Relaxed structures from a DFT study of these cases:
- the reaction SiMe2(NMe2)2 → SiMe2(NMe2)* + NMe2* (SiMe2(NMe2)2 = bis(dimethylamino)dimethylsilane) on bare W(110)
- the reaction SiMe2(NMe2)2 → C6H17N2Si* + H* (by C-H scission; SiMe2(NMe2)2 = bis(dimethylamino)dimethylsilane) on bare W(110)
- bis(dimethylamino)dimethylsilane adsorbed on bare W(110)

They can include metastable forms and reference structures, such as a clean host or a free molecule. Learned potentials proposed many of the starting structures, and made any amorphous part.

A slab (C6H18N2SiW64), relaxed in r2SCAN+rVV10 with the first 32 atoms held:
91
Lattice="10.9511 0 0 -3.6504 10.3248 0 0 0 27.5" pbc="T T F"
W 0.913 1.291 6
W 3.65 1.291 6
W 6.388 1.291 6
W 9.126 1.291 6
W 0 3.872 6
W 2.738 3.872 6
W 5.476 3.872 6
W 8.213 3.872 6
W -0.913 6.453 6
W 1.825 6.453 6
W 4.563 6.453 6
W 7.301 6.453 6
W -1.825 9.034 6
W 0.913 9.034 6
W 3.65 9.034 6
W 6.388 9.034 6
W 0 0 8.235
W 2.738 0 8.235
W 5.476 0 8.235
W 8.213 0 8.235
W -0.913 2.581 8.235
W 1.825 2.581 8.235
W 4.563 2.581 8.235
W 7.301 2.581 8.235
W -1.825 5.162 8.235
W 0.913 5.162 8.235
W 3.65 5.162 8.235
W 6.388 5.162 8.235
W -2.738 7.744 8.235
W 0 7.744 8.235
W 2.738 7.744 8.235
W 5.476 7.744 8.235
W 0.914 1.289 10.474
W 3.651 1.293 10.474
W 6.389 1.29 10.473
W 9.125 1.29 10.477
W 0.004 3.871 10.474
W 2.723 3.883 10.498
W 5.458 3.882 10.479
W 8.211 3.871 10.463
W -0.898 6.444 10.482
W 1.838 6.439 10.493
W 4.561 6.451 10.472
W 7.302 6.453 10.467
W -1.824 9.033 10.475
W 0.911 9.034 10.471
W 3.651 9.037 10.473
W 6.39 9.035 10.481
W 5.478 0.006 12.644
W 8.211 0.006 12.649
W 1.813 2.568 12.644
W 4.568 2.566 12.611
W 7.298 2.577 12.634
W 10.023 2.565 12.611
W 6.398 5.171 12.61
W 9.104 5.152 12.611
W -2.738 7.745 12.642
W -0.004 7.766 12.629
W 2.756 7.772 12.602
W 5.487 7.75 12.627
W -3.648 10.317 12.646
W -0.913 10.318 12.634
W 0.905 5.159 12.758
W 3.653 5.172 12.789
H 1.523 2.224 14.976
N 0.714 5.344 15.12
H -0.328 7.18 15.071
H 4.648 3.185 15.231
H -1.388 5.131 15.206
N 3.742 5.126 15.175
H -0.503 3.598 15.325
H 5.767 4.543 15.341
H 5.102 6.728 15.315
H 1.426 7.354 15.289
H 3.42 7.224 15.467
C -0.498 4.643 15.629
C 0.562 6.753 15.563
C 4.787 4.18 15.66
C 4.134 6.45 15.741
Si 2.162 4.552 15.849
C 1.957 2.705 15.869
H 2.893 2.19 16.085
H 0.393 6.812 16.645
H 1.259 2.467 16.68
H -0.567 4.72 16.722
H 4.776 4.109 16.757
H 4.227 6.397 16.831
C 2.165 5.04 17.666
H 2.243 6.109 17.857
H 1.249 4.683 18.142
H 2.994 4.55 18.184

A slab (C6H18N2SiW64), relaxed in r2SCAN+rVV10 with the first 32 atoms held:
91
Lattice="10.9511 0 0 -3.6504 10.3248 0 0 0 27.5" pbc="T T F"
W 0.913 1.291 6
W 3.65 1.291 6
W 6.388 1.291 6
W 9.126 1.291 6
W 0 3.872 6
W 2.738 3.872 6
W 5.476 3.872 6
W 8.213 3.872 6
W -0.913 6.453 6
W 1.825 6.453 6
W 4.563 6.453 6
W 7.301 6.453 6
W -1.825 9.034 6
W 0.913 9.034 6
W 3.65 9.034 6
W 6.388 9.034 6
W 0 0 8.235
W 2.738 0 8.235
W 5.476 0 8.235
W 8.213 0 8.235
W -0.913 2.581 8.235
W 1.825 2.581 8.235
W 4.563 2.581 8.235
W 7.301 2.581 8.235
W -1.825 5.162 8.235
W 0.913 5.162 8.235
W 3.65 5.162 8.235
W 6.388 5.162 8.235
W -2.738 7.744 8.235
W 0 7.744 8.235
W 2.738 7.744 8.235
W 5.476 7.744 8.235
W 0.913 1.291 10.474
W 3.65 1.291 10.481
W 6.388 1.289 10.477
W 9.127 1.288 10.472
W -0.014 3.881 10.487
W 2.737 3.872 10.473
W 5.476 3.875 10.473
W 8.214 3.875 10.479
W 7.317 6.441 10.492
W -0.915 6.452 10.479
W 1.827 6.453 10.472
W 4.565 6.453 10.473
W -1.828 9.032 10.474
W 0.914 9.036 10.477
W 3.65 9.034 10.48
W 6.389 9.032 10.473
W 0 0 12.63
W 2.737 0.008 12.643
W 1.832 2.576 12.637
W 4.555 2.58 12.642
W 7.284 2.561 12.61
W 10.039 2.558 12.627
W 6.386 5.146 12.647
W 0.935 5.17 12.626
W 3.65 5.162 12.63
W 2.745 7.749 12.644
W 5.47 7.747 12.624
W -2.724 7.751 12.647
W 0.013 7.766 12.611
W 4.56 10.315 12.643
W 5.477 -0.001 12.65
W -1.827 5.165 12.78
H -0.72 2.957 14.954
H 0.624 4.866 14.961
N -1.498 4.932 15.134
H 6.041 5.608 15.079
H 7.669 7.92 15.096
H 8.476 3.04 15.312
H -0.048 6.49 15.313
C 9.442 3.497 15.515
C -0.153 5.427 15.519
H 6.475 4.025 15.738
H -1.644 8.033 15.749
C 6.53 5.097 15.926
C -2.636 7.624 15.939
Si 8.228 5.791 16.214
H 9.699 3.371 16.575
H 0.048 5.23 16.58
H 5.901 5.321 16.794
H 7.9 8.137 16.813
N 8.651 5.481 17.854
H 7.486 3.74 18.013
H -1.058 7.166 18.041
C 8.184 4.333 18.603
C -1.381 6.3 18.618
H 9.013 3.676 18.903
H -0.483 5.739 18.914
H 7.668 4.647 19.521
H -1.856 6.665 19.539

A slab (C6H18N2SiW64), relaxed in r2SCAN+rVV10 with the first 32 atoms held:
91
Lattice="10.9511 0 0 -3.6504 10.3248 0 0 0 27.5" pbc="T T F"
W 0.913 1.291 6
W 3.65 1.291 6
W 6.388 1.291 6
W 9.126 1.291 6
W 0 3.872 6
W 2.738 3.872 6
W 5.476 3.872 6
W 8.213 3.872 6
W -0.913 6.453 6
W 1.825 6.453 6
W 4.563 6.453 6
W 7.301 6.453 6
W -1.825 9.034 6
W 0.913 9.034 6
W 3.65 9.034 6
W 6.388 9.034 6
W 0 0 8.235
W 2.738 0 8.235
W 5.476 0 8.235
W 8.213 0 8.235
W -0.913 2.581 8.235
W 1.825 2.581 8.235
W 4.563 2.581 8.235
W 7.301 2.581 8.235
W -1.825 5.162 8.235
W 0.913 5.162 8.235
W 3.65 5.162 8.235
W 6.388 5.162 8.235
W -2.738 7.744 8.235
W 0 7.744 8.235
W 2.738 7.744 8.235
W 5.476 7.744 8.235
W 5.484 3.884 10.444
W 0.912 1.286 10.482
W 3.662 1.281 10.481
W 6.383 1.296 10.485
W 9.121 1.287 10.477
W -0.003 3.869 10.478
W 2.744 3.87 10.477
W 8.217 3.874 10.475
W -0.912 6.451 10.474
W 1.823 6.458 10.469
W 4.551 6.465 10.479
W 7.303 6.453 10.468
W -1.834 9.026 10.456
W 0.92 9.029 10.503
W 3.635 9.043 10.508
W 6.382 9.035 10.48
W 0.027 0.024 12.631
W 1.756 2.62 12.632
W 7.287 2.58 12.623
W 10.031 2.588 12.643
W 3.643 5.118 12.594
W 6.378 5.139 12.613
W 0.907 5.166 12.632
W 9.116 5.174 12.638
W 0.015 7.743 12.632
W 5.517 7.735 12.611
W -2.715 7.765 12.625
W 2.738 0.009 12.672
W 8.222 0.024 12.682
W 4.562 2.562 12.657
W 2.752 7.728 12.798
W 1.823 10.293 12.794
C 4.073 1.042 14.35
H 2.999 0.721 14.601
H 4.014 2.17 14.576
H 8.842 0.171 14.848
H 5.434 7.958 14.876
N 3.33 7.566 14.989
Si 2.854 9.369 15.03
H 4.627 0.685 15.225
H 4.972 6.252 15.209
C 4.712 7.297 15.4
H 0.058 8.783 15.437
H 1.424 6.804 15.52
H 2.741 5.638 15.595
C 4.398 10.302 15.606
C 2.466 6.678 15.798
H 7.741 0.971 15.939
C 0.414 9.022 16.443
N 1.783 9.498 16.416
H 4.943 9.804 16.413
H 4.854 7.508 16.469
H 2.596 6.887 16.867
H -0.257 9.784 16.864
H 0.311 8.119 17.062
C 2.245 9.778 17.764
H 3.255 10.179 17.77
H 5.239 0.188 18.247
H 2.233 8.874 18.392

A slab (C6H18N2SiW64), relaxed in r2SCAN+rVV10 with the first 32 atoms held:
91
Lattice="10.9511 0 0 -3.6504 10.3248 0 0 0 27.5" pbc="T T F"
W 0.913 1.291 6
W 3.65 1.291 6
W 6.388 1.291 6
W 9.126 1.291 6
W 0 3.872 6
W 2.738 3.872 6
W 5.476 3.872 6
W 8.213 3.872 6
W -0.913 6.453 6
W 1.825 6.453 6
W 4.563 6.453 6
W 7.301 6.453 6
W -1.825 9.034 6
W 0.913 9.034 6
W 3.65 9.034 6
W 6.388 9.034 6
W 0 0 8.235
W 2.738 0 8.235
W 5.476 0 8.235
W 8.213 0 8.235
W -0.913 2.581 8.235
W 1.825 2.581 8.235
W 4.563 2.581 8.235
W 7.301 2.581 8.235
W -1.825 5.162 8.235
W 0.913 5.162 8.235
W 3.65 5.162 8.235
W 6.388 5.162 8.235
W -2.738 7.744 8.235
W 0 7.744 8.235
W 2.738 7.744 8.235
W 5.476 7.744 8.235
W 0.9 9.022 10.448
W 0.909 1.288 10.468
W 3.657 1.283 10.474
W 6.401 1.284 10.48
W 9.133 1.286 10.506
W 0 3.871 10.477
W 2.74 3.874 10.476
W 5.481 3.874 10.483
W 8.218 3.881 10.463
W 1.826 6.447 10.479
W -0.913 6.453 10.474
W 4.566 6.456 10.473
W 7.303 6.455 10.477
W -1.839 9.04 10.483
W 3.634 9.041 10.475
W 6.375 9.045 10.493
W 2.779 0.018 12.605
W -0.898 2.576 12.648
W 1.829 2.59 12.617
W 4.511 2.636 12.63
W 6.376 5.142 12.644
W 9.116 5.146 12.627
W 0.906 5.172 12.638
W -2.722 7.708 12.632
W 5.461 7.728 12.619
W 0.016 7.758 12.623
W 2.748 7.762 12.625
W 5.504 0.014 12.658
W 7.285 2.584 12.668
W 3.651 5.171 12.651
W 8.237 0.015 12.798
W -3.633 10.308 12.764
C 6.785 0.936 14.392
H 5.664 0.657 14.54
H 6.746 2.067 14.6
H -2.214 8.192 14.952
N -3.313 10.005 14.999
Si 9.517 0.226 15.1
H -0.798 2.693 15.182
H 6.961 7.998 15.179
H 2.374 0.151 15.304
H 3.758 8.511 15.265
H 7.163 0.57 15.355
H 1.276 1.543 15.376
C 7.826 8.613 15.43
C 1.383 0.493 15.64
C 9.639 1.967 15.834
H 8.64 2.37 16.013
C 4.17 8.551 16.276
N 5.152 9.608 16.382
H 4.602 7.563 16.495
H -2.963 8.55 16.513
H 1.345 0.381 16.732
H 10.18 1.993 16.784
H 3.344 8.714 16.982
C 5.678 9.696 17.732
H 10.141 0.095 17.799
H 6.069 8.725 18.069
H 4.9 10 18.445

A slab (C6H18N2SiW64), relaxed in r2SCAN+rVV10 with the first 32 atoms held:
91
Lattice="10.9511 0 0 -3.6504 10.3248 0 0 0 27.5" pbc="T T F"
W 0.913 1.291 6
W 3.65 1.291 6
W 6.388 1.291 6
W 9.126 1.291 6
W 0 3.872 6
W 2.738 3.872 6
W 5.476 3.872 6
W 8.213 3.872 6
W -0.913 6.453 6
W 1.825 6.453 6
W 4.563 6.453 6
W 7.301 6.453 6
W -1.825 9.034 6
W 0.913 9.034 6
W 3.65 9.034 6
W 6.388 9.034 6
W 0 0 8.235
W 2.738 0 8.235
W 5.476 0 8.235
W 8.213 0 8.235
W -0.913 2.581 8.235
W 1.825 2.581 8.235
W 4.563 2.581 8.235
W 7.301 2.581 8.235
W -1.825 5.162 8.235
W 0.913 5.162 8.235
W 3.65 5.162 8.235
W 6.388 5.162 8.235
W -2.738 7.744 8.235
W 0 7.744 8.235
W 2.738 7.744 8.235
W 5.476 7.744 8.235
W 0.912 1.29 10.478
W 3.652 1.29 10.472
W 6.389 1.29 10.469
W 9.123 1.291 10.478
W -0.002 3.874 10.478
W 2.739 3.872 10.476
W 5.462 3.881 10.481
W 8.215 3.871 10.469
W 1.841 6.444 10.489
W -0.912 6.452 10.469
W 4.558 6.456 10.488
W 7.288 6.463 10.481
W -1.824 9.033 10.472
W 0.914 9.033 10.468
W 3.665 9.023 10.489
W 6.388 9.033 10.476
W 0.01 0.007 12.621
W 5.472 0.016 12.621
W 8.215 0.022 12.625
W -0.913 2.582 12.646
W 1.821 2.569 12.621
W 4.557 2.572 12.627
W 7.304 2.586 12.639
W 0.893 5.154 12.625
W 6.402 5.153 12.604
W 9.123 5.158 12.639
W -0.016 7.742 12.621
W 2.734 7.747 12.649
W -2.731 7.752 12.627
W -0.902 10.317 12.645
W 3.664 5.163 12.777
W 5.48 7.731 12.777
H 2.04 8.279 14.714
N 3.655 5.161 15.131
N 5.473 7.739 15.133
H 1.528 5.393 15.187
H 4.536 9.661 15.19
H 4.353 3.175 15.281
H 7.579 7.749 15.284
H 2.123 3.731 15.359
H 5.624 4.387 15.438
H 6.864 6.144 15.44
H 6.302 9.663 15.357
C 2.308 4.771 15.637
C 5.387 9.139 15.638
C 4.593 4.158 15.704
Si 4.005 6.844 15.72
C 6.733 7.192 15.706
C 2.49 7.917 15.667
H 1.674 7.397 16.176
H 2.699 8.832 16.229
H 2.251 4.86 16.73
H 5.287 9.162 16.732
H 4.483 4.101 16.792
H 6.748 7.313 16.795
C 4.316 6.623 17.569
H 5.181 6.007 17.815
H 3.445 6.17 18.047
H 4.46 7.595 18.046

A slab (C6H18N2SiW64), relaxed in r2SCAN+rVV10 with the first 32 atoms held:
91
Lattice="10.9511 0 0 -3.6504 10.3248 0 0 0 27.5" pbc="T T F"
W 0.913 1.291 6
W 3.65 1.291 6
W 6.388 1.291 6
W 9.126 1.291 6
W 0 3.872 6
W 2.738 3.872 6
W 5.476 3.872 6
W 8.213 3.872 6
W -0.913 6.453 6
W 1.825 6.453 6
W 4.563 6.453 6
W 7.301 6.453 6
W -1.825 9.034 6
W 0.913 9.034 6
W 3.65 9.034 6
W 6.388 9.034 6
W 0 0 8.235
W 2.738 0 8.235
W 5.476 0 8.235
W 8.213 0 8.235
W -0.913 2.581 8.235
W 1.825 2.581 8.235
W 4.563 2.581 8.235
W 7.301 2.581 8.235
W -1.825 5.162 8.235
W 0.913 5.162 8.235
W 3.65 5.162 8.235
W 6.388 5.162 8.235
W -2.738 7.744 8.235
W 0 7.744 8.235
W 2.738 7.744 8.235
W 5.476 7.744 8.235
W 0.915 1.281 10.465
W 3.661 1.278 10.484
W 6.393 1.292 10.468
W 9.131 1.293 10.48
W 0.002 3.861 10.482
W 2.736 3.872 10.472
W 5.473 3.875 10.476
W 8.216 3.877 10.478
W 1.817 6.442 10.476
W -0.913 6.452 10.475
W 4.565 6.46 10.469
W 7.298 6.454 10.477
W -1.815 9.029 10.481
W 0.92 9.022 10.487
W 6.388 9.035 10.472
W 3.644 9.051 10.478
W 0.012 0.005 12.636
W 2.731 0.03 12.612
W 4.616 2.563 12.61
W 7.311 2.59 12.632
W 10.032 2.584 12.636
W 9.121 5.149 12.633
W 0.888 5.157 12.641
W 6.369 5.151 12.644
W 5.463 7.729 12.638
W 8.193 7.733 12.616
W 4.583 10.317 12.621
W 1.848 2.589 12.67
W 3.65 5.141 12.667
W -0.004 7.729 12.728
W 2.735 7.739 12.664
W 5.479 0.012 12.786
C 2.122 4.321 14.354
H -0.889 7.692 14.649
H 2.073 3.276 14.765
H 3.089 4.73 14.756
H 1.33 4.88 14.903
Si 1.719 8.364 14.916
N 1.755 10.23 15.047
H 3.328 0.297 15.268
H 4.416 7.406 15.278
H 3.863 10.159 15.31
C -0.065 7.865 15.397
H 6.777 1.432 15.55
H 4.388 1.671 15.588
C 6.643 0.359 15.716
C 4.285 0.586 15.712
H 0 6.91 15.92
H -0.527 8.607 16.052
C 4.029 7.466 16.298
N 2.61 7.752 16.284
H 6.592 0.156 16.792
H 4.271 0.352 16.785
H 4.229 6.502 16.785
H 4.599 8.236 16.841
C 2.09 7.822 17.638
H 1.03 8.07 17.651
H 2.217 6.86 18.153
H 2.62 8.579 18.236

A slab (C6H18N2SiW64), relaxed in r2SCAN+rVV10 with the first 32 atoms held:
91
Lattice="10.9511 0 0 -3.6504 10.3248 0 0 0 27.5" pbc="T T F"
W 0.913 1.291 6
W 3.65 1.291 6
W 6.388 1.291 6
W 9.126 1.291 6
W 0 3.872 6
W 2.738 3.872 6
W 5.476 3.872 6
W 8.213 3.872 6
W -0.913 6.453 6
W 1.825 6.453 6
W 4.563 6.453 6
W 7.301 6.453 6
W -1.825 9.034 6
W 0.913 9.034 6
W 3.65 9.034 6
W 6.388 9.034 6
W 0 0 8.235
W 2.738 0 8.235
W 5.476 0 8.235
W 8.213 0 8.235
W -0.913 2.581 8.235
W 1.825 2.581 8.235
W 4.563 2.581 8.235
W 7.301 2.581 8.235
W -1.825 5.162 8.235
W 0.913 5.162 8.235
W 3.65 5.162 8.235
W 6.388 5.162 8.235
W -2.738 7.744 8.235
W 0 7.744 8.235
W 2.738 7.744 8.235
W 5.476 7.744 8.235
W -0.925 6.443 10.444
W 0.915 1.291 10.478
W 3.657 1.288 10.489
W 6.39 1.302 10.457
W 9.127 1.295 10.476
W -0.004 3.869 10.475
W 2.74 3.874 10.47
W 5.46 3.89 10.479
W 8.212 3.871 10.47
W 1.829 6.444 10.485
W 4.547 6.468 10.491
W 7.284 6.465 10.483
W -1.818 9.03 10.486
W 0.93 9.029 10.482
W 3.663 9.04 10.485
W 6.39 9.035 10.472
W 0.013 0.01 12.629
W 8.212 0.011 12.615
W 1.803 2.579 12.623
W 4.543 2.571 12.647
W 7.292 2.571 12.626
W 10.02 2.586 12.642
W 6.386 5.146 12.602
W 0.891 5.158 12.605
W 9.119 5.173 12.619
W -2.705 7.768 12.621
W 2.682 0.037 12.675
W 5.497 0.018 12.684
W 0.008 7.739 12.662
W 3.632 5.14 12.792
W 2.76 7.735 12.751
W 5.5 7.753 12.789
H 4.26 1.005 13.762
C 1.33 8.73 14.123
H 0.287 8.313 14.482
Si 3.825 6.994 14.93
N 3.683 5.156 15.084
N 5.554 7.643 15.073
H 1.618 9.121 15.101
H 6.802 5.928 15.249
H 5.659 4.405 15.329
H 1.573 5.421 15.283
H 4.746 9.601 15.331
H 2.151 3.752 15.437
H 6.507 9.481 15.461
H 7.567 7.453 15.643
H 4.376 3.277 15.712
C 2.375 4.794 15.683
C 6.632 6.886 15.732
C 5.565 8.983 15.708
C 4.679 4.328 15.788
C 3.071 7.569 16.574
H 2.027 7.27 16.656
H 3.113 8.652 16.683
H 2.405 4.912 16.773
H 6.41 6.736 16.797
H 5.473 8.894 16.797
H 4.733 4.602 16.85
H 3.62 7.127 17.414

A slab (C6H18N2SiW64), relaxed in r2SCAN+rVV10 with the first 32 atoms held:
91
Lattice="10.9511 0 0 -3.6504 10.3248 0 0 0 27.5" pbc="T T F"
W 0.913 1.291 6
W 3.65 1.291 6
W 6.388 1.291 6
W 9.126 1.291 6
W 0 3.872 6
W 2.738 3.872 6
W 5.476 3.872 6
W 8.213 3.872 6
W -0.913 6.453 6
W 1.825 6.453 6
W 4.563 6.453 6
W 7.301 6.453 6
W -1.825 9.034 6
W 0.913 9.034 6
W 3.65 9.034 6
W 6.388 9.034 6
W 0 0 8.235
W 2.738 0 8.235
W 5.476 0 8.235
W 8.213 0 8.235
W -0.913 2.581 8.235
W 1.825 2.581 8.235
W 4.563 2.581 8.235
W 7.301 2.581 8.235
W -1.825 5.162 8.235
W 0.913 5.162 8.235
W 3.65 5.162 8.235
W 6.388 5.162 8.235
W -2.738 7.744 8.235
W 0 7.744 8.235
W 2.738 7.744 8.235
W 5.476 7.744 8.235
W 0.914 1.293 10.478
W 3.642 1.295 10.485
W 6.387 1.288 10.469
W 9.122 1.288 10.462
W -0.009 3.87 10.47
W 2.727 3.874 10.49
W 5.453 3.882 10.488
W 8.203 3.88 10.476
W 4.573 6.442 10.483
W 7.309 6.443 10.488
W -0.901 6.452 10.465
W 1.847 6.451 10.474
W -1.822 9.036 10.473
W 0.918 9.035 10.471
W 3.651 9.036 10.475
W 6.389 9.035 10.468
W 10.942 0.003 12.628
W 7.292 2.545 12.602
W 4.569 2.572 12.613
W 10.018 2.562 12.603
W 0.867 5.156 12.638
W 0.011 7.731 12.627
W -2.727 7.784 12.612
W 2.734 7.751 12.619
W 5.492 7.76 12.618
W -0.901 10.311 12.626
W 1.815 10.317 12.642
W 4.566 10.314 12.631
W 1.819 2.57 12.736
W 9.112 5.132 12.715
W 6.417 5.201 12.727
W 3.692 5.16 12.79
N 7.802 5.129 14.481
H 2.069 1.713 14.737
H 7.445 3.035 14.856
Si 1.839 4.392 14.864
H 7.875 7.238 14.87
N 3.53 5.107 15.065
H 4.607 3.299 15.344
C 7.9 3.924 15.329
H 2.742 7.072 15.261
C 1.911 2.571 15.439
C 7.922 6.275 15.401
H 4.487 6.927 15.536
H 8.938 3.672 15.568
H 5.495 4.783 15.689
C 3.521 6.441 15.699
C 4.523 4.297 15.78
H 0.96 2.351 15.928
H -2.083 6.237 15.951
H 0.663 6.229 16.136
H 7.091 6.292 16.121
H 2.725 2.449 16.157
H 7.355 4.068 16.271
H -0.15 4.672 16.29
C 0.826 5.16 16.271
H 4.263 4.211 16.845
H 3.331 6.355 16.776
H 1.312 4.987 17.238
